Relaxed structures from a DFT study of the reaction C(CH3)3* → H* + CH2C(CH3)2(g) (β-hydride elimination; the group's β H atom goes to a surface Ge atom that is two bonds from its site) at the two atoms of one dimer (Ge-C(CH3)3 and Ge-H) on otherwise clean Si(001)-2×1, with its top layer of Ge

They can include metastable forms and reference structures, such as a clean host or a free molecule. Learned potentials proposed many of the starting structures, and made any amorphous part.

A slab (C4Ge16H42Si96), relaxed in r2SCAN+rVV10 with the first 64 atoms held:
158
Lattice="15.3748 0 0 0 15.3748 0 0 0 25" pbc="T T F"
H 1.922 0.789 6
H 5.766 0.789 6
H 9.609 0.789 6
H 13.453 0.789 6
H 1.922 3.055 6
H 5.766 3.055 6
H 9.609 3.055 6
H 13.453 3.055 6
H 1.922 4.633 6
H 5.766 4.633 6
H 9.609 4.633 6
H 13.453 4.633 6
H 1.922 6.899 6
H 5.766 6.899 6
H 9.609 6.899 6
H 13.453 6.899 6
H 1.922 8.476 6
H 5.766 8.476 6
H 9.609 8.476 6
H 13.453 8.476 6
H 1.922 10.742 6
H 5.766 10.742 6
H 9.609 10.742 6
H 13.453 10.742 6
H 1.922 12.32 6
H 5.766 12.32 6
H 9.609 12.32 6
H 13.453 12.32 6
H 1.922 14.586 6
H 5.766 14.586 6
H 9.609 14.586 6
H 13.453 14.586 6
Si 1.922 1.922 6.968
Si 5.766 1.922 6.968
Si 9.609 1.922 6.968
Si 13.453 1.922 6.968
Si 1.922 5.766 6.968
Si 5.766 5.766 6.968
Si 9.609 5.766 6.968
Si 13.453 5.766 6.968
Si 1.922 9.609 6.968
Si 5.766 9.609 6.968
Si 9.609 9.609 6.968
Si 13.453 9.609 6.968
Si 1.922 13.453 6.968
Si 5.766 13.453 6.968
Si 9.609 13.453 6.968
Si 13.453 13.453 6.968
Si 0 1.922 8.327
Si 3.844 1.922 8.327
Si 7.687 1.922 8.327
Si 11.531 1.922 8.327
Si 0 5.766 8.327
Si 3.844 5.766 8.327
Si 7.687 5.766 8.327
Si 11.531 5.766 8.327
Si 0 9.609 8.327
Si 3.844 9.609 8.327
Si 7.687 9.609 8.327
Si 11.531 9.609 8.327
Si 0 13.453 8.327
Si 3.844 13.453 8.327
Si 7.687 13.453 8.327
Si 11.531 13.453 8.327
Si 3.89 0 9.678
Si 7.675 0 9.68
Si 11.588 0 9.678
Si 15.36 0 9.685
Si 3.865 3.847 9.688
Si 7.639 3.844 9.688
Si 11.539 3.843 9.681
Si 15.329 3.842 9.68
Si 3.9 7.687 9.69
Si 7.666 7.687 9.684
Si 11.571 7.687 9.684
Si 15.362 7.687 9.687
Si 3.866 11.528 9.688
Si 7.639 11.531 9.688
Si 11.539 11.532 9.682
Si 15.329 11.533 9.68
Si 9.64 -0.001 10.95
Si 1.944 0 10.963
Si 1.903 3.845 10.962
Si 9.588 3.852 10.972
Si 1.947 7.688 10.968
Si 9.621 7.686 10.965
Si 1.903 11.531 10.962
Si 9.587 11.52 10.972
Si 5.783 0 11.106
Si 13.477 0.001 11.122
Si 13.429 3.833 11.103
Si 5.748 3.859 11.134
Si 5.791 7.688 11.137
Si 13.468 7.688 11.113
Si 5.748 11.515 11.134
Si 13.429 11.543 11.102
Si 1.92 1.923 12.297
Si 9.615 1.916 12.287
Si 1.923 5.763 12.304
Si 9.564 5.772 12.303
Si 1.923 9.613 12.303
Si 9.562 9.601 12.304
Si 1.921 13.453 12.298
Si 9.616 13.456 12.287
Si 5.754 1.918 12.499
Si 13.45 1.924 12.516
Si 13.462 5.751 12.49
Si 13.462 9.624 12.489
Si 5.755 13.457 12.5
Si 13.45 13.452 12.517
Si 5.792 5.775 12.554
Si 5.792 9.6 12.554
Si 11.455 5.791 13.737
Si 11.454 9.588 13.735
Si 3.768 1.794 13.79
Si 11.453 1.785 13.796
Si 7.754 2.025 13.756
Si 0.072 2.05 13.79
Si 0.064 5.62 13.785
Si 7.794 5.714 13.85
Si 3.772 5.899 13.8
Si 3.772 9.478 13.799
Si 0.064 9.752 13.783
Si 0.072 13.322 13.791
Si 7.756 13.348 13.756
Si 3.769 13.582 13.791
Si 11.455 13.596 13.796
Si 7.793 9.659 13.853
Ge 8.622 0 14.594
Ge 2.912 3.847 14.604
Ge 10.526 3.795 14.622
Ge 0.892 7.686 14.569
Ge 2.912 11.53 14.605
Ge 10.529 11.585 14.621
Ge 0.933 15.373 14.599
Ge 10.837 7.691 15.034
Ge 8.35 7.686 15.136
Ge 3.315 0.001 15.405
Ge 11.005 0.003 15.414
Ge 0.525 3.839 15.408
Ge 8.15 3.808 15.358
Ge 3.247 7.688 15.395
Ge 0.525 11.532 15.408
Ge 8.153 11.567 15.359
H 11.518 7.692 16.412
H 5.933 6.728 16.704
H 5.88 8.498 16.702
C 7.857 7.673 17.098
C 6.337 7.627 17.179
H 8.071 5.516 17.381
H 7.924 9.839 17.384
H 9.554 6.431 17.688
H 9.47 9.03 17.67
C 8.465 6.452 17.778
C 8.386 8.932 17.774
H 6.012 7.619 18.227
H 8.225 6.484 18.848
H 8.163 8.882 18.847

A slab (C4Ge16H42Si96), relaxed in r2SCAN+rVV10 with the first 64 atoms held:
158
Lattice="15.3748 0 0 0 15.3748 0 0 0 25" pbc="T T F"
H 1.922 0.789 6
H 5.766 0.789 6
H 9.609 0.789 6
H 13.453 0.789 6
H 1.922 3.055 6
H 5.766 3.055 6
H 9.609 3.055 6
H 13.453 3.055 6
H 1.922 4.633 6
H 5.766 4.633 6
H 9.609 4.633 6
H 13.453 4.633 6
H 1.922 6.899 6
H 5.766 6.899 6
H 9.609 6.899 6
H 13.453 6.899 6
H 1.922 8.476 6
H 5.766 8.476 6
H 9.609 8.476 6
H 13.453 8.476 6
H 1.922 10.742 6
H 5.766 10.742 6
H 9.609 10.742 6
H 13.453 10.742 6
H 1.922 12.32 6
H 5.766 12.32 6
H 9.609 12.32 6
H 13.453 12.32 6
H 1.922 14.586 6
H 5.766 14.586 6
H 9.609 14.586 6
H 13.453 14.586 6
Si 1.922 1.922 6.968
Si 5.766 1.922 6.968
Si 9.609 1.922 6.968
Si 13.453 1.922 6.968
Si 1.922 5.766 6.968
Si 5.766 5.766 6.968
Si 9.609 5.766 6.968
Si 13.453 5.766 6.968
Si 1.922 9.609 6.968
Si 5.766 9.609 6.968
Si 9.609 9.609 6.968
Si 13.453 9.609 6.968
Si 1.922 13.453 6.968
Si 5.766 13.453 6.968
Si 9.609 13.453 6.968
Si 13.453 13.453 6.968
Si 0 1.922 8.327
Si 3.844 1.922 8.327
Si 7.687 1.922 8.327
Si 11.531 1.922 8.327
Si 0 5.766 8.327
Si 3.844 5.766 8.327
Si 7.687 5.766 8.327
Si 11.531 5.766 8.327
Si 0 9.609 8.327
Si 3.844 9.609 8.327
Si 7.687 9.609 8.327
Si 11.531 9.609 8.327
Si 0 13.453 8.327
Si 3.844 13.453 8.327
Si 7.687 13.453 8.327
Si 11.531 13.453 8.327
Si 3.859 0 9.687
Si 7.637 0 9.687
Si 11.541 0 9.688
Si 15.324 0 9.685
Si 3.891 3.842 9.682
Si 7.674 3.841 9.68
Si 11.58 3.842 9.685
Si 15.357 3.844 9.684
Si 3.858 7.687 9.684
Si 7.645 7.687 9.682
Si 11.554 7.687 9.68
Si 15.322 7.687 9.685
Si 3.891 11.533 9.682
Si 7.674 11.534 9.68
Si 11.58 11.532 9.685
Si 15.357 11.531 9.684
Si 1.899 0.001 10.965
Si 9.583 0 10.974
Si 1.942 3.843 10.961
Si 9.627 3.844 10.962
Si 1.898 7.687 10.963
Si 9.597 7.688 10.956
Si 1.942 11.533 10.961
Si 9.628 11.532 10.963
Si 5.744 -0.001 11.125
Si 13.429 0 11.121
Si 5.789 3.837 11.111
Si 13.475 3.848 11.124
Si 5.749 7.687 11.113
Si 13.431 7.687 11.127
Si 5.789 11.537 11.111
Si 13.475 11.527 11.123
Si 1.924 1.923 12.3
Si 9.615 1.927 12.308
Si 1.919 5.764 12.298
Si 9.651 5.765 12.281
Si 1.92 9.612 12.297
Si 9.65 9.61 12.28
Si 9.615 13.449 12.31
Si 1.924 13.453 12.301
Si 5.77 1.924 12.52
Si 13.456 1.922 12.516
Si 5.757 5.76 12.499
Si 13.44 5.763 12.526
Si 5.756 9.614 12.499
Si 13.439 9.611 12.526
Si 5.77 13.45 12.52
Si 13.455 13.452 12.515
Si 7.776 5.804 13.735
Si 7.776 9.571 13.734
Si 0.076 1.792 13.794
Si 7.764 1.788 13.806
Si 3.772 2.052 13.793
Si 11.466 2.05 13.801
Si 3.768 5.633 13.787
Si 11.437 5.685 13.798
Si 0.07 5.892 13.79
Si 0.071 9.477 13.789
Si 3.768 9.739 13.786
Si 11.436 9.691 13.797
Si 3.773 13.321 13.795
Si 11.466 13.324 13.803
Si 0.076 13.578 13.793
Si 7.763 13.587 13.807
Ge 2.911 -0.001 14.602
Ge 10.604 -0.001 14.606
Ge 0.933 3.845 14.608
Ge 8.689 3.804 14.623
Ge 2.911 7.686 14.597
Ge 0.934 11.524 14.605
Ge 8.686 11.571 14.626
Ge 10.924 7.689 14.991
Ge 8.431 7.688 15.059
Ge 8.22 0.001 15.411
Ge 3.321 3.845 15.406
Ge 11.064 3.862 15.402
Ge 0.53 7.685 15.402
Ge 3.321 11.527 15.407
Ge 11.062 11.512 15.403
Ge 0.529 15.372 15.405
H 5.763 6.746 16.247
H 5.724 8.52 16.216
H 11.443 7.691 16.442
C 6.103 7.65 16.763
C 7.622 7.687 16.897
H 7.816 5.529 17.134
H 7.694 9.855 17.107
C 8.126 6.451 17.634
C 8.067 8.959 17.611
H 9.215 6.441 17.72
H 9.155 9.033 17.678
H 5.639 7.658 17.757
H 7.709 6.428 18.647
H 7.667 8.97 18.632
